Relaxed structures: F-43m ZnSe(110) on P4/n SrBr2(001)

6 cells of ZnSe(110) on 1 of SrBr2(001), with [1-10] along [100]; the film is strained by +2.7% and −3.1% in the plane and −0.4% along its normal. The learned potential PET-MAD placed the film on the substrate, for up to three pairs of terminations. DFT then relaxed up to 6 Å on each side of the interface, with the rest of the substrate held and the rest of the film rigid, and the same atoms of each slab alone.

The interface (60 Br, 60 Se, 30 Sr and 60 Zn atoms), relaxed in r2SCAN+rVV10:
210
Lattice="11.5981 0 0 0 11.5981 0 0 0 53.76" pbc="T T F"
Br 5.801 5.802 6.504
Br 2.405 4.818 7.724
Br 9.191 6.784 7.718
Br 10.686 3.169 7.753
Br 0.916 8.433 7.758
Sr 7.628 4.191 8.339
Sr 3.972 7.41 8.34
Sr 1.851 1.99 8.683
Sr 9.742 9.612 8.69
Sr 0 5.803 9.287
Br 8.168 1.005 9.36
Br 4.79 2.443 9.42
Br 6.806 9.158 9.421
Br 3.433 10.596 9.358
Br 0.001 -0.001 10.048
Br 5.799 5.8 10.192
Br 9.154 4.769 11.023
Br 2.442 6.83 11.025
Sr 5.798 0.004 11.151
Br 0.994 3.408 11.179
Br 10.605 8.193 11.182
Sr 9.836 1.864 11.917
Sr 1.763 9.741 11.918
Sr 3.95 4.086 11.97
Sr 7.644 7.516 11.972
Br 3.352 1.089 12.809
Br 6.888 2.447 12.809
Br 4.71 9.151 12.809
Br 8.246 10.509 12.809
Br 0 0 13.712
Br 5.799 5.799 13.712
Br 10.509 3.352 14.615
Br 2.447 4.71 14.615
Br 9.151 6.888 14.615
Br 1.089 8.246 14.615
Sr 1.881 1.719 15.494
Sr 7.518 3.919 15.494
Sr 4.08 7.68 15.494
Sr 9.717 9.879 15.494
Sr 0 5.799 16.251
Br 8.212 1.022 16.499
Br 4.777 2.413 16.499
Br 6.821 9.185 16.499
Br 3.386 10.576 16.499
Br 0 0 17.255
Br 5.799 5.799 17.255
Br 1.022 3.386 18.011
Br 9.185 4.777 18.011
Br 2.413 6.821 18.011
Br 10.576 8.212 18.011
Sr 5.799 0 18.259
Sr 9.879 1.881 19.016
Sr 3.919 4.08 19.016
Sr 7.68 7.518 19.016
Sr 1.719 9.717 19.016
Br 3.352 1.089 19.895
Br 6.888 2.447 19.895
Br 4.71 9.151 19.895
Br 8.246 10.509 19.895
Br 0 0 20.798
Br 5.799 5.799 20.798
Br 10.509 3.352 21.701
Br 2.447 4.71 21.701
Br 9.151 6.888 21.701
Br 1.089 8.246 21.701
Sr 1.768 1.784 22.461
Sr 9.819 9.819 22.457
Sr 7.454 3.924 22.708
Sr 4.125 7.677 22.754
Br 8.287 0.956 23.243
Sr 0.004 5.806 23.279
Br 6.955 9.115 23.334
Br 3.268 10.671 23.297
Br 4.627 2.459 23.404
Br 11.566 0.004 24.244
Br 5.786 5.76 24.692
Sr 5.808 11.577 24.811
Br 1.106 3.271 25.141
Br 9.328 4.925 25.143
Br 10.521 8.321 25.12
Br 2.232 6.709 25.154
Sr 9.828 1.923 25.89
Sr 1.748 9.75 25.938
Br 4.742 8.902 25.983
Br 6.87 2.613 26.083
Sr 7.638 7.896 26.114
Sr 3.986 3.631 26.201
Br 8.115 10.951 26.812
Br 3.839 0.518 27.202
Br 0.222 0.395 27.631
Se 9.729 3.296 29.038
Se 2.06 3.381 29.066
Se 9.841 8.856 29.112
Se 2.083 9.017 29.062
Se 5.982 8.953 29.14
Se 5.776 3.396 29.186
Zn 4.052 10.418 29.22
Zn 7.946 10.293 29.368
Zn 0.096 10.359 29.444
Zn 0.068 4.504 29.681
Zn 7.799 4.472 29.75
Zn 3.89 4.569 29.972
Se 3.978 0.39 31.125
Se 7.85 0.431 31.093
Zn 2.055 1.879 31.053
Zn 5.878 1.885 31.123
Zn 9.79 1.901 31.09
Zn 2.03 7.8 31.139
Se 0.112 0.422 31.242
Zn 9.797 7.736 31.202
Zn 5.967 7.81 31.222
Se 0.135 6.252 31.279
Se 7.855 6.256 31.305
Se 3.986 6.384 31.414
Se 2.065 3.287 33.138
Se 5.924 3.299 33.171
Se 9.795 3.306 33.151
Zn 0.142 4.782 33.237
Zn 7.86 4.778 33.25
Se 2.038 9.157 33.191
Se 5.927 9.192 33.229
Se 9.772 9.154 33.201
Zn 0.109 10.626 33.226
Zn 3.968 10.644 33.176
Zn 7.86 10.673 33.156
Zn 3.984 4.775 33.268
Se 0.122 0.451 35.185
Se 3.988 0.451 35.185
Se 7.854 0.451 35.185
Zn 2.055 1.927 35.185
Zn 5.921 1.927 35.185
Zn 9.787 1.927 35.185
Se 0.122 6.25 35.185
Se 3.988 6.25 35.185
Se 7.854 6.25 35.185
Zn 2.055 7.726 35.185
Zn 5.921 7.726 35.185
Zn 9.787 7.726 35.185
Se 2.055 3.351 37.173
Se 5.921 3.351 37.173
Se 9.787 3.351 37.173
Zn 0.122 4.826 37.173
Zn 3.988 4.826 37.173
Zn 7.854 4.826 37.173
Se 2.055 9.15 37.173
Se 5.921 9.15 37.173
Se 9.787 9.15 37.173
Zn 0.122 10.625 37.173
Zn 3.988 10.625 37.173
Zn 7.854 10.625 37.173
Se 0.122 0.451 39.161
Se 3.988 0.451 39.161
Se 7.854 0.451 39.161
Zn 2.055 1.927 39.162
Zn 5.921 1.927 39.162
Zn 9.787 1.927 39.162
Se 0.122 6.25 39.161
Se 3.988 6.25 39.161
Se 7.854 6.25 39.161
Zn 2.055 7.726 39.162
Zn 5.921 7.726 39.162
Zn 9.787 7.726 39.162
Se 2.055 3.351 41.15
Se 5.921 3.351 41.15
Se 9.787 3.351 41.15
Zn 0.122 4.826 41.15
Zn 3.988 4.826 41.15
Zn 7.854 4.826 41.15
Se 2.055 9.15 41.15
Se 5.921 9.15 41.15
Se 9.787 9.15 41.15
Zn 0.122 10.625 41.15
Zn 3.988 10.625 41.15
Zn 7.854 10.625 41.15
Zn 2.058 1.917 43.108
Zn 5.924 1.917 43.108
Zn 9.79 1.917 43.108
Zn 2.058 7.716 43.108
Zn 5.924 7.716 43.108
Zn 9.79 7.716 43.108
Se 0.123 0.432 43.155
Se 3.989 0.432 43.155
Se 7.855 0.432 43.155
Se 0.123 6.231 43.155
Se 3.989 6.231 43.155
Se 7.855 6.231 43.155
Se 2.055 3.357 45.098
Se 5.921 3.357 45.098
Se 9.787 3.357 45.098
Se 2.055 9.155 45.098
Se 5.921 9.155 45.098
Se 9.787 9.155 45.098
Zn 0.124 4.842 45.208
Zn 3.99 4.842 45.208
Zn 7.856 4.842 45.208
Zn 0.124 10.641 45.208
Zn 3.99 10.641 45.208
Zn 7.856 10.641 45.208
Zn 2.052 1.516 46.609
Zn 5.918 1.516 46.609
Zn 9.784 1.516 46.609
Zn 2.052 7.315 46.609
Zn 5.918 7.315 46.609
Zn 9.784 7.315 46.609
Se 0.12 0.334 47.264
Se 3.987 0.334 47.264
Se 7.853 0.334 47.264
Se 0.12 6.133 47.264
Se 3.987 6.133 47.264
Se 7.853 6.133 47.264

The strained slab of F-43m ZnSe(110) alone (60 Se and 60 Zn atoms), relaxed in r2SCAN+rVV10:
120
Lattice="11.5981 0 0 0 11.5981 0 0 0 32" pbc="T T F"
Se 2.052 3.23 6.903
Se 5.917 3.23 6.904
Se 9.783 3.23 6.904
Se 2.054 9.028 6.904
Se 5.92 9.029 6.905
Se 9.786 9.027 6.905
Zn 0.117 4.41 7.559
Zn 3.983 4.412 7.559
Zn 7.848 4.41 7.559
Zn 0.119 10.209 7.56
Zn 3.985 10.209 7.559
Zn 7.852 10.209 7.559
Zn 2.057 1.939 8.959
Zn 5.923 1.939 8.959
Zn 9.788 1.939 8.959
Zn 2.057 7.738 8.96
Zn 5.924 7.738 8.96
Zn 9.789 7.737 8.96
Se 0.122 0.454 9.07
Se 3.988 0.453 9.071
Se 7.853 0.453 9.069
Se 0.122 6.252 9.07
Se 3.988 6.253 9.07
Se 7.854 6.253 9.07
Se 2.055 3.329 11.013
Se 5.92 3.329 11.012
Se 9.787 3.329 11.013
Se 2.055 9.128 11.013
Se 5.922 9.127 11.014
Se 9.788 9.128 11.013
Zn 0.124 4.813 11.059
Zn 3.99 4.814 11.059
Zn 7.855 4.813 11.059
Zn 0.124 10.613 11.059
Zn 3.99 10.611 11.06
Zn 7.856 10.612 11.059
Se 0.122 0.452 13.018
Se 3.988 0.452 13.018
Se 7.854 0.452 13.018
Zn 2.055 1.927 13.018
Zn 5.921 1.927 13.018
Zn 9.787 1.927 13.018
Se 0.122 6.251 13.018
Se 3.988 6.251 13.018
Se 7.854 6.251 13.018
Zn 2.055 7.726 13.018
Zn 5.921 7.726 13.018
Zn 9.787 7.726 13.018
Se 2.055 3.351 15.006
Se 5.921 3.351 15.006
Se 9.787 3.351 15.006
Zn 0.122 4.827 15.006
Zn 3.988 4.827 15.006
Zn 7.854 4.827 15.006
Se 2.055 9.15 15.006
Se 5.921 9.15 15.006
Se 9.787 9.15 15.006
Zn 0.122 10.626 15.006
Zn 3.988 10.626 15.006
Zn 7.854 10.626 15.006
Se 0.122 0.452 16.995
Se 3.988 0.452 16.995
Se 7.854 0.452 16.995
Zn 2.055 1.927 16.995
Zn 5.921 1.927 16.995
Zn 9.787 1.927 16.995
Se 0.122 6.251 16.995
Se 3.988 6.251 16.995
Se 7.854 6.251 16.995
Zn 2.055 7.726 16.995
Zn 5.921 7.726 16.995
Zn 9.787 7.726 16.995
Se 2.055 3.351 18.983
Se 5.921 3.351 18.983
Se 9.787 3.351 18.983
Zn 0.122 4.827 18.983
Zn 3.988 4.827 18.983
Zn 7.854 4.827 18.983
Se 2.055 9.15 18.983
Se 5.921 9.15 18.983
Se 9.787 9.15 18.983
Zn 0.122 10.626 18.983
Zn 3.988 10.626 18.983
Zn 7.854 10.626 18.983
Zn 2.057 1.917 20.941
Zn 5.923 1.917 20.941
Zn 9.789 1.917 20.941
Zn 2.057 7.716 20.941
Zn 5.923 7.716 20.941
Zn 9.789 7.716 20.941
Se 0.123 0.433 20.988
Se 3.989 0.433 20.988
Se 7.855 0.433 20.988
Se 0.123 6.232 20.988
Se 3.989 6.232 20.988
Se 7.855 6.232 20.988
Se 2.055 3.357 22.931
Se 5.921 3.357 22.931
Se 9.787 3.357 22.931
Se 2.055 9.156 22.931
Se 5.921 9.156 22.931
Se 9.787 9.156 22.931
Zn 0.124 4.842 23.041
Zn 3.99 4.842 23.041
Zn 7.856 4.842 23.041
Zn 0.124 10.641 23.041
Zn 3.99 10.641 23.041
Zn 7.856 10.641 23.041
Zn 2.051 1.516 24.442
Zn 5.917 1.516 24.442
Zn 9.783 1.516 24.442
Zn 2.051 7.315 24.442
Zn 5.917 7.315 24.442
Zn 9.783 7.315 24.442
Se 0.12 0.334 25.097
Se 3.986 0.334 25.097
Se 7.852 0.334 25.097
Se 0.12 6.133 25.097
Se 3.986 6.133 25.097
Se 7.852 6.133 25.097
